Relaxed crystal structures

Bi16O25 (I-42m), relaxed in HSE06:
{"group": "I-42m", "cell": {"a": 11.072, "c": 11.331}, "sites": [["Bi", "8i", 0.125, 0.125, 0.3685], ["Bi", "8i", 0.1314, 0.1314, 0.8811], ["Bi", "16j", 0.1292, 0.3708, 0.6245], ["O", "2a", 0, 0, 0], ["O", "8f", 0.3001, 0, 0], ["O", "8g", 0.3014, 0, 0.5], ["O", "8i", 0.2459, 0.2459, 0.2946], ["O", "8i", 0.2481, 0.2481, 0.5475], ["O", "16j", 0.0003, 0.1975, 0.757]]}

La3Bi3O11 (Pn-3), relaxed in HSE06:
{"group": "Pn-3", "origin": 2, "cell": {"a": 10.046}, "sites": [["La", "4b", 0, 0, 0], ["La", "8e", 0.3775, 0.3775, 0.3775], ["Bi", "12g", 0.0846, 0.75, 0.25], ["O", "8e", 0.1472, 0.1472, 0.1472], ["O", "12f", 0.6164, 0.25, 0.25], ["O", "24h", 0.0343, 0.0678, 0.7531]]}

La2BiO5 (P21/c), relaxed in HSE06:
{"group": "P2_1/c", "cell": {"a": 9.949, "b": 7.678, "c": 7.043, "beta": 106.79}, "sites": [["La", "4e", 0.0209, 0.1277, 0.2405], ["La", "4e", 0.3569, 0.1302, 0.052], ["Bi", "4e", 0.3162, 0.6068, 0.0651], ["O", "4e", 0.0987, 0.6278, 0.9855], ["O", "4e", 0.1098, 0.1135, 0.9401], ["O", "4e", 0.2807, 0.099, 0.353], ["O", "4e", 0.3349, 0.6871, 0.375], ["O", "4e", 0.4394, 0.1048, 0.7542]]}

LaBiO3 (R3c), relaxed in HSE06:
{"group": "R3c", "cell": {"a": 6.362, "c": 15.271}, "sites": [["La", "6a", 0, 0, 0], ["Bi", "6a", 0, 0, 0.2142], ["O", "18b", 0.0281, 0.2734, 0.1243]]}

La3Bi5O12 (I-43m), relaxed in HSE06:
{"group": "I-43m", "cell": {"a": 11.36}, "sites": [["La", "12d", 0.25, 0.5, 0], ["Bi", "12e", 0.281, 0, 0], ["Bi", "8c", 0.2543, 0.2543, 0.2543], ["O", "24g", 0.1361, 0.1361, 0.337], ["O", "24g", 0.3975, 0.3975, 0.1099]]}
